Relaxed structures: I4/mmm Hf3Te2(001) on P63/mmc BN(0001)

6 cells of Hf3Te2(001) on 15 of BN(0001), with [100] along [11-20]; the film is strained by +2.0% and −1.9% in the plane and +0.2% along its normal. The learned potential PET-MAD placed the film on the substrate, for up to three pairs of terminations. DFT then relaxed up to 6 Å on each side of the interface, with the rest of the substrate held and the rest of the film rigid, and the same atoms of each slab alone.

The interface (90 B, 36 Hf, 90 N and 24 Te atoms), relaxed in r2SCAN+rVV10:
240
Lattice="-7.5069 0 0 3.7534 -10.8352 0 0 0 50.4" pbc="T T F"
N -2.486 -10.113 7.64
N 0.016 -10.113 7.64
N 2.519 -10.113 7.64
B -3.737 -9.39 7.641
B -1.235 -9.39 7.641
B 1.268 -9.39 7.641
N -3.737 -7.946 7.64
N -1.235 -7.946 7.64
N 1.268 -7.946 7.64
B -4.988 -7.223 7.641
B -2.486 -7.223 7.641
B 0.017 -7.223 7.641
N -4.988 -5.779 7.64
N -2.486 -5.779 7.64
N 0.016 -5.779 7.64
B -3.737 -5.056 7.641
B -1.235 -5.056 7.641
B 1.268 -5.056 7.641
N -6.239 -3.611 7.64
N -3.737 -3.611 7.64
N -1.235 -3.611 7.64
B -4.988 -2.889 7.641
B -2.486 -2.889 7.641
B 0.017 -2.889 7.641
N -4.988 -1.444 7.64
N -2.486 -1.444 7.64
N 0.016 -1.444 7.64
B -6.239 -0.722 7.641
B -3.737 -0.722 7.641
B -1.234 -0.722 7.641
B -2.512 -10.122 10.964
B -0.01 -10.122 10.964
B 2.493 -10.122 10.964
N -3.763 -9.4 10.964
N -1.261 -9.4 10.964
N 1.241 -9.4 10.964
B -3.763 -7.955 10.964
B -1.261 -7.955 10.964
B 1.242 -7.955 10.964
N -2.512 -7.233 10.964
N -0.01 -7.233 10.964
N 2.493 -7.233 10.964
B -5.014 -5.788 10.964
B -2.512 -5.788 10.964
B -0.01 -5.788 10.964
N -3.763 -5.066 10.964
N -1.261 -5.066 10.964
N 1.241 -5.066 10.964
B -3.763 -3.621 10.964
B -1.261 -3.621 10.964
B 1.242 -3.621 10.964
N -5.014 -2.898 10.964
N -2.512 -2.898 10.964
N -0.01 -2.898 10.964
B -5.014 -1.454 10.964
B -2.512 -1.454 10.964
B -0.01 -1.454 10.964
N -6.266 -0.732 10.964
N -3.763 -0.732 10.964
N -1.261 -0.732 10.964
N -2.502 -10.113 14.332
N 0 -10.113 14.332
N 2.502 -10.113 14.332
B -3.753 -9.39 14.332
B -1.251 -9.39 14.332
B 1.251 -9.39 14.332
N -3.753 -7.946 14.332
N -1.251 -7.946 14.332
N 1.251 -7.946 14.332
B -2.502 -7.223 14.332
B 0 -7.223 14.332
B 2.502 -7.223 14.332
N -5.005 -5.779 14.332
N -2.502 -5.779 14.332
N 0 -5.779 14.332
B -3.753 -5.056 14.332
B -1.251 -5.056 14.332
B 1.251 -5.056 14.332
N -3.753 -3.612 14.332
N -1.251 -3.612 14.332
N 1.251 -3.612 14.332
B -5.005 -2.889 14.332
B -2.502 -2.889 14.332
B 0 -2.889 14.332
N -5.005 -1.445 14.332
N -2.502 -1.445 14.332
N 0 -1.445 14.332
B -6.256 -0.722 14.332
B -3.753 -0.722 14.332
B -1.251 -0.722 14.332
B -2.502 -10.113 17.568
B 0 -10.113 17.568
B 2.502 -10.113 17.568
N -3.753 -9.39 17.568
N -1.251 -9.39 17.568
N 1.251 -9.39 17.568
B -3.753 -7.946 17.568
B -1.251 -7.946 17.568
B 1.251 -7.946 17.568
N -2.502 -7.223 17.568
N 0 -7.223 17.568
N 2.502 -7.223 17.568
B -5.005 -5.779 17.568
B -2.502 -5.779 17.568
B 0 -5.779 17.568
N -3.753 -5.056 17.568
N -1.251 -5.056 17.568
N 1.251 -5.056 17.568
B -3.753 -3.612 17.568
B -1.251 -3.612 17.568
B 1.251 -3.612 17.568
N -5.005 -2.889 17.568
N -2.502 -2.889 17.568
N 0 -2.889 17.568
B -5.005 -1.445 17.568
B -2.502 -1.445 17.568
B 0 -1.445 17.568
N -6.256 -0.722 17.568
N -3.753 -0.722 17.568
N -1.251 -0.722 17.568
N -2.502 -10.104 20.885
N 0 -10.104 20.884
N 2.502 -10.104 20.884
B -3.753 -9.381 20.884
B -1.251 -9.381 20.884
B 1.251 -9.381 20.884
N -3.753 -7.937 20.884
N -1.251 -7.937 20.884
N 1.251 -7.937 20.884
B -5.004 -7.214 20.884
B -2.502 -7.214 20.883
B 0 -7.214 20.884
N -5.004 -5.769 20.884
N -2.502 -5.77 20.883
N 0 -5.77 20.884
B -3.753 -5.047 20.884
B -1.251 -5.047 20.884
B 1.251 -5.047 20.884
N -6.256 -3.603 20.885
N -3.753 -3.603 20.884
N -1.251 -3.603 20.884
B -5.004 -2.88 20.885
B -2.502 -2.88 20.884
B 0 -2.88 20.884
N -5.004 -1.436 20.884
N -2.502 -1.436 20.884
N 0 -1.435 20.884
B -6.255 -0.713 20.885
B -3.753 -0.713 20.885
B -1.251 -0.713 20.885
B -2.513 -10.102 24.177
B -0.011 -10.102 24.173
B 2.491 -10.102 24.173
N -3.764 -9.38 24.175
N -1.262 -9.38 24.174
N 1.24 -9.38 24.186
B -3.765 -7.935 24.177
B -1.263 -7.935 24.177
B 1.24 -7.935 24.179
N -2.514 -7.213 24.18
N -0.011 -7.212 24.173
N 2.491 -7.212 24.173
B -5.016 -5.768 24.171
B -2.514 -5.768 24.164
B -0.012 -5.768 24.171
N -3.765 -5.046 24.157
N -1.263 -5.046 24.157
N 1.24 -5.045 24.182
B -3.764 -3.601 24.179
B -1.262 -3.601 24.179
B 1.24 -3.601 24.188
N -5.015 -2.878 24.188
N -2.513 -2.878 24.192
N -0.011 -2.879 24.188
B -5.016 -1.434 24.179
B -2.514 -1.433 24.171
B -0.012 -1.434 24.178
N -6.267 -0.712 24.182
N -3.765 -0.711 24.16
N -1.263 -0.711 24.159
Te -4.403 -8.287 27.703
Te -0.649 -8.287 27.704
Te -4.406 -4.67 27.699
Te -0.646 -4.67 27.699
Te -4.406 -1.06 27.706
Te -0.646 -1.06 27.705
Hf -2.526 -10.089 29.045
Hf 1.227 -10.091 29.041
Hf -2.526 -6.477 29.025
Hf 1.227 -6.478 29.026
Hf -6.28 -2.867 29.041
Hf -2.526 -2.867 29.033
Hf -4.404 -8.273 30.722
Hf -0.648 -8.273 30.722
Hf -4.402 -4.681 30.72
Hf -0.65 -4.68 30.72
Hf -4.401 -1.064 30.724
Hf -0.651 -1.064 30.724
Hf -2.526 -10.09 32.43
Hf 1.227 -10.09 32.43
Hf -2.526 -6.478 32.43
Hf 1.227 -6.478 32.43
Hf -6.28 -2.866 32.43
Hf -2.526 -2.866 32.43
Te -4.403 -8.284 33.743
Te -0.65 -8.284 33.743
Te -4.403 -4.672 33.743
Te -0.65 -4.672 33.743
Te -4.403 -1.06 33.743
Te -0.65 -1.06 33.743
Te -2.527 -10.09 36.843
Te 1.227 -10.09 36.843
Te -2.527 -6.479 36.843
Te 1.227 -6.479 36.843
Te -6.28 -2.867 36.843
Te -2.527 -2.867 36.843
Hf -4.403 -8.284 38.156
Hf -0.65 -8.284 38.156
Hf -4.403 -4.673 38.156
Hf -0.649 -4.673 38.156
Hf -4.403 -1.061 38.156
Hf -0.649 -1.061 38.156
Hf -2.523 -10.092 39.855
Hf 1.231 -10.092 39.855
Hf -2.523 -6.48 39.855
Hf 1.231 -6.48 39.855
Hf -6.276 -2.869 39.855
Hf -2.523 -2.869 39.855
Hf -4.401 -8.286 41.539
Hf -0.647 -8.286 41.539
Hf -4.401 -4.674 41.539
Hf -0.647 -4.674 41.539
Hf -4.401 -1.062 41.539
Hf -0.647 -1.062 41.539
Te -2.522 -10.091 42.859
Te 1.232 -10.091 42.859
Te -2.522 -6.479 42.859
Te 1.232 -6.479 42.859
Te -6.275 -2.868 42.859
Te -2.522 -2.868 42.859

The strained slab of I4/mmm Hf3Te2(001) alone (36 Hf and 24 Te atoms), relaxed in r2SCAN+rVV10:
60
Lattice="-7.5069 0 0 3.7534 -10.8352 0 0 0 28.8" pbc="T T F"
Te -4.404 -8.284 6.802
Te -0.65 -8.284 6.802
Te -4.404 -4.672 6.802
Te -0.65 -4.672 6.802
Te -4.404 -1.06 6.802
Te -0.65 -1.06 6.802
Hf -2.527 -10.089 8.14
Hf 1.226 -10.089 8.14
Hf -2.527 -6.478 8.14
Hf 1.226 -6.478 8.14
Hf -6.28 -2.866 8.14
Hf -2.527 -2.866 8.14
Hf -4.404 -8.284 9.827
Hf -0.65 -8.284 9.827
Hf -4.404 -4.672 9.827
Hf -0.65 -4.672 9.827
Hf -4.404 -1.06 9.827
Hf -0.65 -1.06 9.827
Hf -2.528 -10.089 11.537
Hf 1.226 -10.089 11.537
Hf -2.528 -6.477 11.537
Hf 1.226 -6.477 11.537
Hf -6.281 -2.866 11.537
Hf -2.528 -2.866 11.537
Te -4.405 -8.283 12.85
Te -0.652 -8.283 12.85
Te -4.405 -4.671 12.85
Te -0.652 -4.671 12.85
Te -4.405 -1.06 12.85
Te -0.652 -1.06 12.85
Te -2.528 -10.089 15.95
Te 1.225 -10.089 15.95
Te -2.528 -6.478 15.95
Te 1.225 -6.478 15.95
Te -6.282 -2.866 15.95
Te -2.528 -2.866 15.95
Hf -4.404 -8.284 17.263
Hf -0.651 -8.284 17.263
Hf -4.404 -4.672 17.263
Hf -0.651 -4.672 17.263
Hf -4.404 -1.06 17.263
Hf -0.651 -1.06 17.263
Hf -2.524 -10.091 18.963
Hf 1.229 -10.091 18.963
Hf -2.524 -6.479 18.963
Hf 1.229 -6.479 18.963
Hf -6.278 -2.868 18.963
Hf -2.524 -2.868 18.963
Hf -4.402 -8.285 20.646
Hf -0.649 -8.285 20.646
Hf -4.402 -4.673 20.646
Hf -0.649 -4.673 20.646
Hf -4.402 -1.061 20.646
Hf -0.649 -1.061 20.646
Te -2.523 -10.09 21.967
Te 1.23 -10.09 21.967
Te -2.523 -6.478 21.967
Te 1.23 -6.478 21.967
Te -6.277 -2.867 21.967
Te -2.523 -2.867 21.967
